Relaxed structures from a DFT study of interstitial Co in B4C (Cm)

They can include metastable forms and reference structures, such as a clean host or a free molecule. Learned potentials proposed many of the starting structures, and made any amorphous part.

A periodic cell (B96C24Co, charge +2, net moment 3 μB), relaxed in DD-RSH-CAM:
121
Lattice="-4.8622 0 8.8409 -8.7521 -5.594 -0.0004 8.7521 -5.594 0.0004" pbc="T T T"
B 0.865 -9.732 0.517
B 0.87 -7.049 0.514
B 5.245 -6.955 0.528
B -3.454 -6.936 0.509
B -3.504 -4.232 0.527
B 0.814 -4.217 0.481
B 5.303 -4.249 0.506
B 0.818 -1.376 0.481
B -1.977 -9.283 1.341
B -1.978 -7.499 1.34
B -6.362 -6.364 1.328
B 2.389 -4.822 1.327
B -2.007 -3.697 1.35
B -2.008 -1.896 1.348
B -0.573 -10.256 1.43
B 3.811 -7.491 1.436
B -4.829 -7.424 1.429
B -0.572 -6.526 1.429
B 2.372 -6.549 1.359
B -0.604 -4.712 1.424
B -6.381 -4.638 1.356
B 3.926 -3.761 1.429
B -4.94 -3.695 1.438
Co 2.146 -2.797 1.385
B -0.602 -0.881 1.427
B 0.931 -9.741 2.281
B -3.389 -6.95 2.285
B 0.933 -7.039 2.279
B 5.317 -6.966 2.281
B -7.876 -6.949 2.3
B -3.432 -4.219 2.279
B 0.871 -4.236 2.301
B 5.366 -4.238 2.281
B -2.532 -8.39 2.797
B -6.943 -5.556 2.807
B 1.808 -5.628 2.807
B -2.562 -2.795 2.798
B -4.314 -8.393 2.922
B -8.756 -5.56 2.917
B -0.006 -5.629 2.916
B -4.355 -2.797 2.915
C 1.07 -8.389 3.112
C -3.292 -5.59 3.106
C 5.459 -5.596 3.108
C 1.063 -2.796 3.113
B -0.267 -8.389 3.608
B -4.637 -5.572 3.593
B 4.114 -5.613 3.594
B -0.298 -2.796 3.56
C -1.612 -8.39 4.093
C -5.988 -5.586 4.078
C 2.763 -5.599 4.079
C -1.62 -2.796 4.091
B -6.806 -8.39 4.436
C -5.073 -8.387 4.393
B -11.182 -5.596 4.426
C -9.462 -5.581 4.404
B -2.428 -5.594 4.425
C -0.708 -5.601 4.404
B -6.802 -2.798 4.422
C -5.077 -2.795 4.403
B 2.813 -6.955 4.949
B -5.938 -6.947 4.94
B -5.934 -4.231 4.948
B -1.558 -4.161 4.946
B 2.819 -4.238 4.937
B -1.555 -1.432 4.945
B -1.568 -9.748 4.954
B -1.562 -7.032 4.952
B -4.428 -9.291 5.758
B -4.429 -7.49 5.757
B -8.802 -6.489 5.762
B -0.055 -6.496 5.772
B -8.809 -4.691 5.769
B -0.052 -4.698 5.762
B -4.432 -3.697 5.767
B -4.434 -1.896 5.765
B -3.007 -10.278 5.855
B -7.383 -7.48 5.851
B 1.37 -7.483 5.854
B -3.004 -6.504 5.854
B -3.006 -4.684 5.856
B -7.38 -3.705 5.855
B 1.372 -3.707 5.852
B -3.004 -0.91 5.859
B -1.489 -9.759 6.699
B -5.864 -6.97 6.684
B -1.486 -7.022 6.697
B 2.884 -6.962 6.696
B -5.865 -4.223 6.695
B -1.485 -4.176 6.693
B 2.891 -4.218 6.681
B -1.481 -1.417 6.691
B -4.987 -8.39 7.201
B -9.368 -5.589 7.217
B -0.617 -5.595 7.218
B -5.01 -2.795 7.206
B -6.773 -8.393 7.318
B -11.164 -5.584 7.327
B -2.413 -5.606 7.326
B -6.797 -2.797 7.334
C -1.349 -8.39 7.522
C -5.732 -5.602 7.505
C 3.021 -5.584 7.506
C -1.322 -2.796 7.517
B -2.719 -2.796 7.785
B -2.7 -8.391 7.974
B -7.082 -5.576 7.961
B 1.671 -5.61 7.962
C -4.042 -8.39 8.489
C -8.411 -5.582 8.497
C 0.341 -5.603 8.497
C -4.013 -2.796 8.479
B -4.894 -11.151 8.831
B -9.187 -8.391 8.822
C -7.482 -8.387 8.808
C -11.898 -5.562 8.809
B -4.892 -5.633 8.828
C -3.145 -5.621 8.809
B -9.236 -2.798 8.84
C -7.511 -2.795 8.825

A periodic cell (B96C24Co, charge +1, net moment 2 μB), relaxed in DD-RSH-CAM:
121
Lattice="-4.8622 0 8.8409 -8.7521 -5.594 -0.0004 8.7521 -5.594 0.0004" pbc="T T T"
B 0.861 -9.736 0.516
B 0.868 -7.045 0.514
B 5.24 -6.955 0.524
B -3.458 -6.941 0.507
B -3.506 -4.233 0.524
B 0.796 -4.207 0.499
B 5.298 -4.245 0.505
B 0.802 -1.386 0.497
B -1.977 -9.283 1.341
B -1.979 -7.497 1.341
B 2.372 -6.535 1.348
B -6.366 -6.388 1.323
B 2.383 -4.798 1.323
B -6.384 -4.65 1.345
B -2.009 -3.697 1.347
B -2.013 -1.895 1.344
B -0.575 -10.257 1.432
B 3.803 -7.491 1.431
B -4.843 -7.444 1.413
B -0.572 -6.527 1.431
B -0.61 -4.716 1.432
B -4.946 -3.698 1.433
B 3.912 -3.741 1.414
Co 2.113 -2.796 1.357
B -0.606 -0.879 1.435
B 0.934 -9.745 2.277
B -7.875 -6.957 2.309
B -3.4 -6.955 2.279
B 0.938 -7.035 2.275
B 5.311 -6.965 2.276
B -3.436 -4.219 2.275
B 0.871 -4.231 2.31
B 5.355 -4.233 2.276
B -2.533 -8.39 2.795
B -6.94 -5.563 2.797
B 1.811 -5.621 2.798
B -2.568 -2.793 2.794
B -4.311 -8.393 2.913
B -8.75 -5.566 2.918
B 0 -5.625 2.917
B -4.359 -2.797 2.91
C 1.074 -8.39 3.105
C -3.293 -5.591 3.102
C 5.459 -5.595 3.103
C 1.047 -2.797 3.141
B -0.264 -8.39 3.599
B -4.638 -5.579 3.583
B 4.114 -5.606 3.585
B -0.301 -2.797 3.593
C -1.607 -8.39 4.09
C -5.987 -5.586 4.075
C 2.765 -5.598 4.076
C -1.636 -2.796 4.089
B -6.805 -8.39 4.437
C -5.071 -8.386 4.388
C -9.462 -5.581 4.402
B -2.428 -5.592 4.424
C -0.708 -5.601 4.402
B -6.805 -2.798 4.421
C -5.082 -2.795 4.396
B -2.43 -0.002 4.426
B -1.559 -7.031 4.947
B 2.815 -6.956 4.946
B -5.935 -6.948 4.939
B -5.933 -4.23 4.944
B 2.821 -4.236 4.934
B -1.561 -1.435 4.949
B -1.565 -9.749 4.95
B -1.564 -4.157 4.952
B -4.424 -9.291 5.751
B -4.425 -7.49 5.752
B -8.804 -6.49 5.761
B -0.053 -6.497 5.765
B -8.808 -4.691 5.763
B -0.053 -4.697 5.763
B -4.426 -3.696 5.76
B -4.428 -1.897 5.758
B -3.004 -10.279 5.852
B -7.377 -7.48 5.855
B 1.371 -7.483 5.853
B -3.001 -6.503 5.85
B -3.004 -4.685 5.856
B -7.379 -3.704 5.854
B 1.377 -3.706 5.855
B -3.003 -0.908 5.859
B -1.489 -9.761 6.696
B -5.858 -6.969 6.683
B -1.486 -7.02 6.692
B 2.89 -6.965 6.692
B -5.86 -4.22 6.689
B -1.484 -4.169 6.696
B 2.897 -4.218 6.678
B -1.481 -1.424 6.693
B -4.978 -8.39 7.196
B -9.366 -5.591 7.211
B -0.615 -5.596 7.212
B -4.991 -2.795 7.198
B -6.76 -8.393 7.32
B -11.164 -5.59 7.325
B -2.413 -5.602 7.324
B -6.786 -2.798 7.329
C -1.35 -8.39 7.518
C -5.731 -5.601 7.503
C 3.021 -5.584 7.504
C -1.315 -2.796 7.506
B -2.699 -8.39 7.977
B -7.081 -5.579 7.961
B 1.672 -5.607 7.962
B -2.646 -2.797 8.053
C -4.04 -8.39 8.489
C -8.41 -5.583 8.494
C 0.342 -5.602 8.494
C -4.044 -2.796 8.479
B -4.896 -11.157 8.834
B -9.158 -8.391 8.801
C -7.465 -8.387 8.807
C -11.906 -5.568 8.809
B -4.894 -5.627 8.833
C -3.152 -5.615 8.809
B -9.239 -2.799 8.837
C -7.513 -2.794 8.819

A periodic cell (B96C24Co, net moment 1 μB), relaxed in DD-RSH-CAM:
121
Lattice="-4.8622 0 8.8409 -8.7521 -5.594 -0.0004 8.7521 -5.594 0.0004" pbc="T T T"
B 0.868 -9.748 0.511
B 0.87 -7.033 0.512
B 5.241 -6.956 0.517
B -3.46 -6.945 0.511
B -3.512 -4.233 0.519
B 0.791 -4.156 0.488
B 5.293 -4.242 0.51
B 0.791 -1.435 0.488
B -1.969 -9.288 1.339
B -1.968 -7.497 1.338
B 2.369 -6.513 1.341
B -6.373 -6.434 1.323
B 2.382 -4.757 1.32
B -6.382 -4.678 1.336
B -2.015 -3.699 1.341
B -2.013 -1.899 1.337
B -0.569 -10.262 1.427
B -4.83 -7.464 1.429
B 3.801 -7.482 1.425
B -0.57 -6.515 1.429
B -0.609 -4.707 1.435
B -4.953 -3.7 1.428
B 3.923 -3.721 1.431
Co 2.129 -2.8 1.431
B -0.611 -0.882 1.438
B -3.384 -9.823 2.282
B 0.939 -9.752 2.267
B -3.384 -6.958 2.284
B 0.938 -7.027 2.268
B 5.312 -6.967 2.269
B -3.442 -4.218 2.27
B 0.873 -4.214 2.304
B 0.874 -1.377 2.304
B -2.506 -8.39 2.795
B -6.948 -5.573 2.79
B 1.804 -5.613 2.791
B -2.571 -2.795 2.789
B -4.279 -8.39 2.921
B -8.753 -5.562 2.913
B -0.002 -5.623 2.913
B -4.364 -2.794 2.901
C 1.08 -8.39 3.087
C -3.29 -5.587 3.102
C 5.463 -5.599 3.103
C 1.063 -2.796 3.151
B -0.254 -8.391 3.588
B -4.64 -5.587 3.57
B 4.113 -5.599 3.571
B -0.291 -2.797 3.574
C -1.59 -8.39 4.097
C -5.987 -5.593 4.066
C 2.766 -5.592 4.066
C -1.628 -2.796 4.079
B -6.8 -8.39 4.445
C -5.063 -8.389 4.388
B 1.942 -8.391 4.409
C -9.462 -5.588 4.4
B -2.43 -5.587 4.427
C -0.71 -5.599 4.401
C -5.086 -2.797 4.385
B -2.43 -0.007 4.428
B -1.563 -9.753 4.949
B -5.931 -6.951 4.938
B -1.561 -7.028 4.949
B 2.811 -6.954 4.932
B -5.941 -4.233 4.934
B 2.822 -4.235 4.937
B -1.562 -4.152 4.953
B -1.564 -1.442 4.953
B -4.42 -7.492 5.75
B -4.422 -9.294 5.751
B 1.363 -7.477 5.837
B -8.812 -6.503 5.769
B -0.059 -6.49 5.761
B -8.81 -4.702 5.757
B -0.058 -4.689 5.768
B -7.391 -3.705 5.841
B -4.436 -3.696 5.755
B -4.434 -1.902 5.75
B -3.001 -10.281 5.851
B -7.372 -7.479 5.859
B -3.002 -6.496 5.851
B -3.005 -4.676 5.854
B 1.378 -3.702 5.861
B -3.007 -0.913 5.859
B -1.487 -9.768 6.692
B -5.852 -6.965 6.684
B -1.489 -7.012 6.692
B 2.88 -6.966 6.674
B -5.874 -4.217 6.676
B 2.899 -4.221 6.683
B -1.493 -4.147 6.708
B -1.494 -1.445 6.708
B -4.972 -8.39 7.197
B -9.369 -5.6 7.208
B -0.617 -5.586 7.21
B -5.01 -2.794 7.179
B -6.753 -8.39 7.323
B -11.165 -5.597 7.32
B -2.413 -5.588 7.32
B -6.796 -2.794 7.307
C -1.352 -8.39 7.51
C -5.731 -5.593 7.504
C 3.021 -5.592 7.504
C -1.359 -2.796 7.538
B -2.698 -8.39 7.976
B -7.079 -5.58 7.968
B 1.674 -5.607 7.968
B -2.624 -2.8 8.325
C -4.106 -2.796 8.437
C -4.036 -8.39 8.493
C -8.412 -5.586 8.493
C 0.342 -5.6 8.494
B -9.146 -8.391 8.788
C -7.455 -8.389 8.809
B -0.492 -8.392 8.833
C -11.901 -5.578 8.802
B -4.882 -5.606 8.833
C -3.146 -5.61 8.803
B 3.868 -5.582 8.834
C -7.517 -2.798 8.807

A periodic cell (B96C24Co, charge -1), relaxed in DD-RSH-CAM:
121
Lattice="-4.8622 0 8.8409 -8.7521 -5.594 -0.0004 8.7521 -5.594 0.0004" pbc="T T T"
B 0.862 -9.747 0.516
B -3.487 -6.954 0.513
B 0.865 -7.033 0.517
B 5.243 -6.953 0.519
B -3.506 -4.234 0.516
B 5.268 -4.234 0.513
B 0.822 -4.129 0.499
B 0.824 -1.461 0.498
B -1.984 -9.29 1.345
B -1.984 -7.492 1.342
B 2.37 -6.513 1.342
B -6.331 -6.422 1.331
B 2.423 -4.768 1.329
B -6.382 -4.677 1.34
B -2.007 -3.698 1.337
B -2.007 -1.897 1.337
B -0.577 -10.274 1.424
B 3.802 -7.487 1.426
B -4.886 -7.411 1.432
B -0.576 -6.505 1.427
B -0.592 -4.697 1.433
B 3.867 -3.776 1.433
B -4.949 -3.699 1.426
Co 2.117 -2.799 1.429
B -0.592 -0.895 1.434
B 0.931 -9.752 2.264
B -3.408 -6.963 2.282
B 0.933 -7.029 2.264
B 5.316 -6.966 2.269
B -3.435 -4.221 2.266
B 0.901 -4.2 2.293
B 5.345 -4.223 2.282
B 0.902 -1.391 2.291
B -2.528 -8.389 2.794
B -6.964 -5.572 2.792
B 1.789 -5.614 2.793
B -2.565 -2.797 2.788
B -4.318 -8.39 2.908
B -8.748 -5.572 2.912
B 0.006 -5.616 2.914
B -4.359 -2.798 2.899
C 1.075 -8.391 3.089
C -3.287 -5.588 3.102
C 5.466 -5.598 3.103
C 1.087 -2.795 3.155
B -4.65 -5.606 3.529
B 4.103 -5.577 3.526
B -0.264 -8.393 3.572
B -0.271 -2.798 3.552
C -1.597 -8.391 4.094
C -5.987 -5.593 4.062
C 2.766 -5.591 4.061
C -1.611 -2.796 4.072
C -5.062 -8.388 4.4
B 1.941 -8.39 4.405
C -9.457 -5.587 4.402
B -2.429 -5.586 4.426
C -0.708 -5.597 4.402
C -5.085 -2.793 4.381
B -2.427 -0.01 4.425
B -6.794 -8.392 4.451
B -1.561 -9.753 4.948
B -1.558 -7.027 4.946
B 2.813 -6.951 4.927
B -5.928 -6.949 4.94
B -5.936 -4.233 4.925
B 2.828 -4.237 4.941
B -1.56 -4.149 4.953
B -1.555 -1.445 4.952
B -4.432 -3.694 5.748
B -4.433 -1.899 5.747
B -3 -10.285 5.847
B -4.42 -9.293 5.761
B -4.42 -7.49 5.757
B 1.364 -7.479 5.834
B -8.811 -6.502 5.774
B -2.999 -6.497 5.849
B -0.057 -6.487 5.762
B -8.81 -4.701 5.76
B -0.06 -4.686 5.772
B -7.387 -3.707 5.835
B -7.371 -7.48 5.86
B -3.003 -4.676 5.853
B 1.382 -3.705 5.863
B -3.002 -0.917 5.853
B -1.49 -9.769 6.693
B -5.854 -6.963 6.689
B -1.488 -7.012 6.692
B 2.88 -6.967 6.672
B -5.871 -4.219 6.67
B 2.901 -4.222 6.689
B -1.498 -4.144 6.713
B -1.496 -1.449 6.711
B -4.977 -8.389 7.202
B -9.372 -5.6 7.21
B -0.618 -5.585 7.21
B -5.006 -2.795 7.172
B -6.761 -8.39 7.33
B -11.17 -5.599 7.321
B -2.416 -5.59 7.324
B -6.794 -2.798 7.303
C -1.356 -8.39 7.513
C -5.729 -5.591 7.509
C 3.024 -5.595 7.508
C -1.374 -2.796 7.541
B -2.7 -8.388 7.988
B -7.074 -5.585 7.978
B 1.678 -5.603 7.979
C -4.106 -2.794 8.423
B -2.615 -2.796 8.389
C -4.041 -8.389 8.495
C -8.411 -5.588 8.492
C 0.342 -5.598 8.493
B -9.177 -8.392 8.802
C -7.464 -8.39 8.816
B -0.487 -8.391 8.833
C -11.903 -5.578 8.804
B -4.864 -5.594 8.833
C -3.15 -5.607 8.805
B 3.888 -5.593 8.833
C -7.514 -2.794 8.807

A periodic cell (B96C24Co, charge +3, net moment 2 μB), relaxed in DD-RSH-CAM:
121
Lattice="-4.8622 0 8.8409 -8.7521 -5.594 -0.0004 8.7521 -5.594 0.0004" pbc="T T T"
B -4.375 -2.797 0.001
B 0.865 -9.734 0.518
B 0.868 -7.051 0.515
B 5.244 -6.954 0.528
B -3.455 -6.936 0.507
B -3.506 -4.231 0.528
B 0.815 -4.217 0.483
B 5.3 -4.247 0.508
B 0.819 -1.379 0.482
B -1.979 -9.283 1.343
B -1.979 -7.499 1.34
B -6.36 -6.368 1.331
B 2.388 -4.821 1.329
B -2.007 -3.698 1.346
B -2.007 -1.897 1.344
B -0.574 -10.257 1.43
B 3.811 -7.49 1.438
B -4.835 -7.424 1.427
B 2.371 -6.551 1.359
B -0.574 -6.523 1.431
B -0.604 -4.71 1.424
B -6.382 -4.638 1.356
B 3.92 -3.759 1.429
B -4.94 -3.695 1.439
Co 2.143 -2.798 1.382
B -0.603 -0.882 1.428
B 0.932 -9.742 2.279
B -7.876 -6.952 2.303
B 0.932 -7.04 2.278
B 5.318 -6.965 2.279
B -3.392 -6.948 2.284
B -3.432 -4.218 2.277
B 0.874 -4.235 2.302
B 5.362 -4.236 2.281
B -2.534 -8.388 2.796
B -6.946 -5.556 2.807
B 1.806 -5.631 2.807
B -2.56 -2.794 2.793
B -4.314 -8.393 2.923
B -8.758 -5.555 2.915
B -0.007 -5.627 2.913
B -4.353 -2.798 2.914
C 1.07 -8.393 3.112
C -3.293 -5.586 3.104
C 5.458 -5.593 3.106
C 1.066 -2.8 3.11
B -0.299 -2.788 3.543
B -0.272 -8.385 3.593
B -4.642 -5.575 3.576
B 4.109 -5.622 3.577
C -1.615 -8.386 4.093
C -5.989 -5.591 4.078
C 2.761 -5.604 4.078
C -1.618 -2.791 4.088
B -2.433 -11.182 4.419
C -5.075 -8.395 4.386
C -9.467 -5.577 4.397
B -2.432 -5.584 4.417
C -0.715 -5.595 4.396
B -6.806 -2.804 4.417
C -5.083 -2.8 4.395
B 1.95 -2.804 4.427
B -1.567 -7.035 4.943
B 2.811 -6.953 4.942
B -5.937 -6.946 4.932
B -5.935 -4.238 4.946
B -1.555 -4.153 4.944
B 2.821 -4.246 4.935
B -1.557 -1.435 4.938
B -1.564 -9.742 4.951
B -4.425 -7.516 5.748
B -4.439 -9.298 5.758
B -7.381 -7.496 5.849
B -8.798 -6.466 5.757
B -0.052 -6.474 5.764
B -8.819 -4.689 5.766
B -0.063 -4.697 5.76
B -4.444 -3.703 5.765
B -4.43 -1.919 5.755
B -2.996 -10.278 5.862
B 1.371 -7.498 5.86
B -3.006 -6.484 5.862
B -2.995 -4.681 5.862
B -7.37 -3.702 5.862
B 1.383 -3.704 5.855
B -3.005 -0.894 5.865
B -1.489 -9.753 6.7
B -5.858 -6.966 6.691
B -1.483 -7.024 6.705
B 2.89 -6.96 6.705
B -5.867 -4.23 6.697
B -1.485 -4.168 6.695
B 2.889 -4.225 6.684
B -1.476 -1.418 6.7
B -4.986 -8.398 7.209
B -9.367 -5.582 7.225
B -0.616 -5.59 7.226
B -5.008 -2.803 7.213
B -6.771 -8.396 7.327
B -11.162 -5.579 7.337
B -2.41 -5.6 7.337
B -6.791 -2.802 7.346
C -1.345 -8.384 7.521
C -5.73 -5.608 7.506
C 3.022 -5.59 7.508
C -1.315 -2.789 7.514
B -2.711 -2.798 7.796
B -2.695 -8.389 7.983
B -7.079 -5.577 7.975
B 1.674 -5.612 7.977
C -4.04 -8.394 8.49
C -8.412 -5.579 8.499
C 0.34 -5.599 8.499
C -4.01 -2.798 8.482
B -4.893 -11.151 8.834
B -9.187 -8.39 8.82
C -7.48 -8.39 8.813
C -11.898 -5.562 8.811
B -4.893 -5.635 8.831
C -3.148 -5.621 8.81
C -7.512 -2.797 8.826
